Relaxed structures: Pbam PbZrO3(011) on R-3m MgCN2(11-20)

1 cell of PbZrO3(011) on 3 of MgCN2(11-20), with [100] along [1-100]; the film is strained by −1.8% and −4.5% in the plane and +2.7% along its normal. The learned potential PET-MAD placed the film on the substrate, for up to three pairs of terminations. DFT then relaxed up to 6 Å on each side of the interface, with the rest of the substrate held and the rest of the film rigid, and the same atoms of each slab alone.

The interface (36 C, 36 Mg, 72 N, 72 O, 24 Pb and 24 Zr atoms), relaxed in r2SCAN+rVV10:
264
Lattice="-2.0766 5.2188 0 -13.116 -5.2188 0 0 0 53.76" pbc="T T F"
C -12.654 -0.001 6.634
C -7.59 -0.001 6.634
C -2.525 -0.001 6.634
N -13.69 -0.654 6.665
N -8.626 -0.654 6.665
N -3.561 -0.654 6.665
N -11.619 0.653 6.662
N -6.555 0.653 6.662
N -1.491 0.653 6.662
Mg -14.146 -2.609 6.92
Mg -9.082 -2.609 6.92
Mg -6.095 2.61 6.92
Mg -15.185 0 8.191
Mg -10.121 0 8.191
Mg -5.056 0 8.191
N -12.722 -3.125 8.348
C -11.619 -2.611 8.34
N -10.517 -2.096 8.342
N -5.453 -2.096 8.342
N -9.735 2.094 8.348
N -4.67 2.094 8.348
C -8.631 2.608 8.34
C -3.567 2.608 8.34
N -2.465 3.123 8.342
N -13.791 -0.469 9.93
N -8.726 -0.469 9.93
N -3.662 -0.469 9.93
C -12.662 0 9.932
C -7.597 0 9.932
C -2.533 0 9.932
N -11.533 0.468 9.931
N -6.468 0.468 9.931
N -1.404 0.468 9.931
Mg -14.15 -2.608 9.98
Mg -9.086 -2.608 9.98
Mg -6.098 2.611 9.98
N -12.761 -3.062 11.564
N -7.697 -3.063 11.564
C -11.622 -2.609 11.564
C -6.558 -2.609 11.564
N -10.483 -2.156 11.564
N -5.419 -2.156 11.564
Mg -10.128 0 11.564
Mg -5.064 0 11.564
Mg 0 0 11.564
N -4.709 2.156 11.564
C -3.57 2.609 11.564
N -2.432 3.062 11.564
Mg -9.09 -2.609 13.185
N -13.799 -0.453 13.185
N -8.735 -0.453 13.185
N -3.671 -0.453 13.185
C -12.661 0 13.185
C -7.596 0 13.185
C -2.532 0 13.185
N -11.522 0.453 13.185
N -6.458 0.453 13.185
N -1.393 0.453 13.185
Mg -6.102 2.609 13.185
Mg -1.038 2.609 13.185
N -12.761 -3.062 14.807
N -7.697 -3.063 14.807
C -11.622 -2.609 14.807
C -6.558 -2.609 14.807
N -10.483 -2.156 14.807
N -5.419 -2.156 14.807
Mg -10.128 0 14.807
Mg -5.064 0 14.807
Mg 0 0 14.807
N -4.709 2.156 14.807
C -3.57 2.609 14.807
N -2.432 3.062 14.807
Mg -9.09 -2.609 16.428
N -13.799 -0.453 16.428
N -8.735 -0.453 16.428
N -3.671 -0.453 16.428
C -12.661 0 16.428
C -7.596 0 16.428
C -2.532 0 16.428
N -11.522 0.453 16.428
N -6.458 0.453 16.428
N -1.393 0.453 16.428
Mg -6.102 2.609 16.428
Mg -1.038 2.609 16.428
N -12.761 -3.062 18.049
N -7.697 -3.063 18.049
C -11.622 -2.609 18.049
C -6.558 -2.609 18.049
N -10.483 -2.156 18.049
N -5.419 -2.156 18.049
Mg -10.128 0 18.049
Mg -5.064 0 18.049
Mg 0 0 18.049
N -4.709 2.156 18.049
C -3.57 2.609 18.049
N -2.432 3.062 18.049
N -6.51 0.529 19.642
Mg -9.096 -2.621 19.697
N -13.768 -0.519 19.673
N -8.743 -0.467 19.7
N -3.702 -0.383 19.698
C -12.643 -0.037 19.683
C -7.628 0.03 19.674
C -2.54 0.004 19.676
N -11.52 0.443 19.687
N -1.381 0.39 19.659
Mg -1.019 2.549 19.682
Mg -6.138 2.674 19.673
C -11.613 -2.697 21.32
C -6.619 -2.547 21.329
N -10.507 -2.185 21.281
N -5.525 -1.989 21.319
Mg -5.171 0.137 21.253
N -9.782 2.118 21.335
N -4.774 2.291 21.307
C -3.591 2.613 21.283
N -2.413 2.934 21.271
Mg -2.028 5.087 21.265
N -12.726 -3.212 21.357
Mg -10.162 -0.037 21.371
N -1.418 0.234 22.812
N -6.679 0.737 22.849
C -2.609 -0.006 22.88
C -7.725 0.09 22.913
Mg -6.209 2.811 22.896
Mg -9.13 -2.671 23.016
N -13.753 -0.695 22.966
N -8.757 -0.545 22.965
N -3.808 -0.259 22.956
C -12.66 -0.126 22.983
N -11.581 0.431 22.986
Mg -0.995 2.392 22.975
Mg -5.294 0.348 24.309
N -10.698 -2.146 24.385
C -3.664 2.534 24.45
N -2.468 2.726 24.41
Mg -2.146 4.861 24.353
N -9.703 1.961 24.54
N -4.893 2.373 24.514
C -11.703 -2.802 24.558
C -6.747 -2.425 24.599
N -12.725 -3.47 24.762
N -5.885 -1.549 24.755
Mg -10.076 -0.081 24.907
O -1.118 -0.181 25.936
O -8.539 -0.714 26.102
Pb -3.164 -0.732 26.316
O -11.196 -0.259 26.731
Zr -13.533 -3.836 26.994
Pb -10.004 -2.315 26.954
Zr -6.813 -1.281 26.958
O -7.554 2.497 27.443
O -4.442 2.854 27.408
O -13.502 -1.933 27.592
O -5.904 0.23 27.662
O -11.949 -4.429 27.939
O -1.937 1.01 28.33
Zr -12.337 -0.369 28.401
O -7.9 -1.969 28.605
Pb -9.069 0.949 28.602
Zr -5.854 2.094 28.594
Pb -2.494 3.461 28.706
O -10.847 -1.689 29.159
O -11.438 1.093 29.511
O -3.586 -1.311 29.7
O -4.556 1.276 29.941
O -7.4 1.752 30.101
Zr -9.197 -2.196 30.309
Zr -2.639 0.438 30.292
Pb -12.448 -3.235 30.363
O -13.255 -0.925 30.412
Pb -5.754 -0.92 30.392
O -2.068 2.342 30.821
O -0.92 -0.253 31.113
O -8.823 -0.432 31.252
O -7.82 -3.072 31.598
O -10.565 -2.811 31.796
Zr -14.577 -1.273 32.023
Zr -8.005 1.294 32.04
Pb -4.69 2.46 32.01
Pb -11.335 0.198 32.055
O -3.506 0.377 32.245
O -5.409 -1.941 32.549
O -6.19 0.768 32.782
O -13.151 -2.492 33.002
O -13.921 0.222 33.234
O -2.718 3.127 33.544
Zr -11.336 -3.014 33.748
Pb -8.01 -1.918 33.735
Zr -4.762 -0.446 33.765
Pb -1.54 1.039 33.778
O -8.82 1.092 33.977
O -11.547 1.399 34.251
O -10.632 -1.255 34.483
O -5.32 3.89 34.78
O -4.396 1.226 34.991
O -6.187 -0.851 35.259
Pb -13.47 -0.697 35.471
Zr -10.131 0.445 35.486
Pb -6.785 1.58 35.515
Zr -3.598 3.093 35.493
O -11.991 -3.602 35.702
O -1.86 2.001 36.008
O -2.636 4.712 36.252
O -7.849 -2.905 36.444
O -8.629 -0.197 36.696
O -11.609 0.186 37.002
Zr -13.474 -3.862 37.217
Pb -10.138 -2.721 37.233
Zr -6.89 -1.289 37.21
Pb -3.707 0.222 37.186
O -4.301 2.661 37.445
O -6.097 0.587 37.7
O -7.242 3.144 37.929
O -12.97 -2.159 38.213
O -14.131 0.407 38.453
O -1.666 0.709 38.726
Pb -8.954 0.763 38.924
Zr -5.726 2.249 38.938
Zr -12.27 -0.403 38.954
Pb -2.484 3.72 38.969
O -7.77 -1.319 39.159
O -9.673 -3.638 39.463
O -10.454 -0.929 39.696
O -4.299 1.03 39.916
O -5.069 3.744 40.148
O -6.982 1.43 40.458
Pb -12.274 -3.615 40.649
Zr -9.026 -2.143 40.679
Pb -5.804 -0.658 40.692
Zr -2.484 0.508 40.662
O -13.084 -0.604 40.892
O -2.694 4.837 41.05
O -1.697 2.207 41.54
O -7.445 -2.934 41.723
O -8.649 -0.434 41.822
O -10.406 -2.497 42.228
Pb -11.196 -0.158 42.303
Pb -4.659 2.788 42.293
Zr -14.399 -1.196 42.422
Zr -7.816 1.37 42.381
O -3.124 -0.107 42.604
O -6.191 0.131 42.929
O -12.336 -4.412 43.062
O -6.804 2.981 43.083
O -12.767 -1.61 43.501
Pb -7.864 -1.544 43.944
O -2.714 3.823 43.975
Pb -1.294 0.95 44.087
Zr -11.309 -2.969 44.211
Zr -4.621 -0.429 44.235
O -8.567 0.934 44.379
O -11.754 1.133 44.666
O -4.497 1.491 44.895
O -10.298 -1.444 45.229
O -5.994 -1.278 45.457
O -3.04 -0.855 45.546
Zr -10.138 0.486 45.548
Zr -3.648 3.091 45.585
O -12.637 -3.42 45.7
Pb -7.433 2.068 46.43
Pb -13.28 -1.777 46.922
O -2.23 2.974 46.936
O -9.389 1.339 47.116

The strained slab of Pbam PbZrO3(011) alone (72 O, 24 Pb and 24 Zr atoms), relaxed in r2SCAN+rVV10:
120
Lattice="-2.0766 5.2188 0 -13.116 -5.2188 0 0 0 34.56" pbc="T T F"
O -1.116 0.455 6.518
O -8.351 -1.184 6.802
Pb -10.352 -1.841 7.088
Pb -3.076 -0.232 7.246
O -11.038 0.034 7.934
Zr -13.481 -3.895 8.067
Zr -6.852 -1.289 8.051
O -7.464 2.641 8.09
O -4.506 3.089 8.176
O -13.332 -1.971 8.438
O -6.007 0.295 8.788
O -11.911 -4.56 9.014
O -1.944 0.868 9.229
Zr -12.319 -0.418 9.437
Zr -5.874 2.237 9.395
Pb -9.174 0.863 9.57
O -7.761 -2.022 9.676
Pb -2.623 3.366 9.693
O -10.821 -1.823 10.038
O -3.693 -1.176 10.546
O -11.284 1.002 10.584
O -4.315 1.668 10.706
O -7.382 1.91 11.016
Zr -9.224 -2.215 11.211
Zr -2.69 0.441 11.249
Pb -12.437 -3.258 11.327
Pb -5.849 -0.966 11.332
O -13.18 -0.917 11.415
O -1.836 2.245 11.788
O -3.043 4.746 11.881
O -8.819 -0.382 12.06
O -7.799 -3.012 12.57
O -10.548 -2.804 12.741
Pb -4.696 2.473 12.937
Zr -14.583 -1.26 12.951
Pb -11.341 0.211 12.982
Zr -8.011 1.307 12.968
O -3.511 0.391 13.172
O -5.415 -1.928 13.476
O -6.195 0.781 13.71
O -13.156 -2.478 13.929
O -13.926 0.235 14.162
O -2.724 3.14 14.472
Zr -11.341 -3.001 14.676
Pb -8.015 -1.905 14.663
Zr -4.767 -0.433 14.692
Pb -1.545 1.052 14.705
O -8.825 1.106 14.905
O -11.552 1.413 15.178
O -10.637 -1.242 15.41
O -5.325 3.904 15.708
O -4.401 1.239 15.919
O -6.192 -0.838 16.187
Pb -13.475 -0.684 16.398
Zr -10.136 0.458 16.413
Pb -6.79 1.593 16.443
Zr -3.603 3.106 16.421
O -11.996 -3.589 16.63
O -1.865 2.014 16.936
O -2.641 4.726 17.18
O -7.854 -2.892 17.372
O -8.634 -0.183 17.623
O -11.614 0.199 17.93
Zr -13.479 -3.849 18.145
Zr -6.895 -1.276 18.138
Pb -3.712 0.235 18.113
Pb -10.143 -2.708 18.16
O -4.306 2.674 18.373
O -6.102 0.6 18.628
O -7.247 3.157 18.857
O -12.975 -2.146 19.14
O -12.06 -4.799 19.381
O -1.671 0.722 19.653
Zr -12.275 -0.389 19.882
Pb -8.96 0.777 19.852
Zr -5.731 2.262 19.865
Pb -2.489 3.733 19.897
O -7.775 -1.306 20.087
O -9.679 -3.624 20.391
O -10.459 -0.915 20.624
O -4.304 1.044 20.844
O -5.074 3.758 21.076
O -6.988 1.443 21.386
Pb -12.279 -3.602 21.577
Zr -9.032 -2.129 21.607
Pb -5.809 -0.645 21.62
Zr -2.489 0.521 21.59
O -13.089 -0.591 21.819
O -2.699 4.851 21.978
O -1.702 2.22 22.468
O -7.45 -2.921 22.65
O -8.654 -0.42 22.749
O -10.411 -2.483 23.156
Pb -11.201 -0.145 23.231
Pb -4.664 2.801 23.221
Zr -14.405 -1.183 23.349
Zr -7.821 1.383 23.308
O -3.129 -0.094 23.531
O -6.196 0.144 23.856
O -12.341 -4.399 23.989
O -6.809 2.995 24.01
O -12.772 -1.596 24.428
Pb -7.869 -1.531 24.871
O -2.719 3.836 24.902
Pb -1.3 0.963 25.015
Zr -11.315 -2.956 25.138
Zr -4.627 -0.416 25.163
O -8.572 0.947 25.307
O -11.759 1.146 25.594
O -4.503 1.505 25.823
O -10.303 -1.431 26.157
O -5.999 -1.265 26.385
O -3.045 -0.842 26.474
Zr -10.144 0.499 26.476
Zr -3.653 3.104 26.513
O -12.642 -3.407 26.628
Pb -7.438 2.081 27.358
Pb -13.285 -1.763 27.849
O -2.235 2.987 27.863
O -9.395 1.352 28.043
